Relaxed structures from a DFT study of the (411) twin boundary in θ-CuAl2

They can include metastable forms and reference structures, such as a clean host or a free molecule. Learned potentials proposed many of the starting structures, and made any amorphous part.

The cleaved cell (72 Al and 36 Cu atoms), relaxed in r2SCAN:
108
Lattice="7.6847 0 0 -2.1534 8.075 0 0 0 38.249" pbc="T T F"
Cu 1.599 0.502 6.888
Al 2.241 2.799 7.051
Al 5.596 2.933 7.175
Al 0.09 4.462 7.437
Cu 0.923 6.795 7.498
Cu 2.421 5.037 8.079
Al 3.197 7.379 8.28
Al -0.026 1.537 8.356
Al -1.361 6.812 8.427
Al 3.139 0.861 8.776
Cu 3.884 3.29 8.848
Cu 5.439 1.536 9.44
Al 6.233 3.916 9.644
Al 1.59 3.286 9.807
Al 0.95 6.045 9.92
Al 3.92 5.423 10.116
Cu 4.791 7.838 10.146
Al 1.582 0.39 10.93
Cu -1.41 6.085 10.868
Al 2.472 7.888 11.172
Al 3.939 2.548 11.261
Al 6.93 1.915 11.497
Cu 0.103 4.323 11.568
Cu 1.589 2.568 12.257
Al 2.431 4.988 12.323
Al 5.434 4.374 12.558
Al 4.782 7.132 12.626
Cu 3.09 0.833 12.935
Al 0.091 6.505 12.88
Cu 2.435 7.177 13.626
Al 5.433 1.513 13.699
Al 0.735 0.877 13.952
Al 0.084 3.647 14.013
Al 3.086 3.015 14.265
Cu 3.928 5.422 14.322
Cu 5.443 3.697 15.028
Al -1.403 6.083 15.107
Al 1.567 5.472 15.33
Al 3.072 0.145 15.391
Al 3.942 7.617 15.612
Cu 6.908 1.955 15.751
Cu 0.738 0.2 16.392
Al 1.569 2.631 16.461
Al 4.59 1.948 16.729
Al 3.925 4.759 16.752
Al -0.83 4.087 17.186
Cu 0.085 6.516 17.153
Cu 1.559 4.751 17.78
Al 2.394 7.227 17.757
Al 5.482 6.526 18.1
Al 6.962 1.303 18.186
Al 2.301 0.689 18.258
Cu 3.216 3.048 18.378
Cu 4.479 1.241 19.574
Al 0.932 3.023 19.587
Al 5.521 3.609 19.587
Al 3.246 5.262 19.587
Al -0.017 5.689 19.582
Cu 3.942 7.581 19.574
Cu 3.216 3.055 20.795
Al 2.299 0.706 20.905
Al 6.956 1.303 20.978
Al 5.479 6.526 21.062
Cu 1.557 4.764 21.39
Al 2.388 7.237 21.39
Al -0.831 4.099 21.977
Cu 0.081 6.533 22.011
Al 4.586 1.965 22.448
Al 3.922 4.77 22.413
Al 1.57 2.641 22.716
Cu 0.736 0.209 22.776
Cu 6.91 1.967 23.412
Al 3.936 7.626 23.531
Al 3.066 0.169 23.774
Al 1.565 5.498 23.836
Cu 5.447 3.709 24.143
Al -1.393 6.098 24.069
Cu 3.942 5.446 24.833
Al 3.106 3.023 24.897
Al 0.735 0.898 25.222
Al 0.086 3.66 25.151
Al 5.435 1.525 25.464
Cu 2.431 7.205 25.51
Cu 3.09 0.848 26.258
Al 0.082 6.529 26.321
Al 5.469 4.385 26.599
Al 4.793 7.128 26.564
Al 2.357 4.994 26.743
Cu 1.6 2.598 26.899
Al 6.923 1.891 27.641
Cu 0.084 4.318 27.619
Al 3.962 2.567 27.918
Al 2.47 7.868 27.956
Al 1.598 0.425 28.254
Cu -1.364 6.078 28.415
Al 3.907 5.391 28.795
Cu 4.773 7.797 29.062
Al 0.973 6.037 29.273
Al 1.683 3.375 29.373
Al 6.358 3.814 29.622
Cu 5.391 1.507 29.74
Cu 4.028 3.384 30.354
Al 2.962 1.163 30.527
Al 0.119 1.56 30.476
Al 2.881 7.41 30.724
Al -0.955 7.232 30.801
Cu 2.504 5.103 30.946
Al 4.891 5.511 31.361
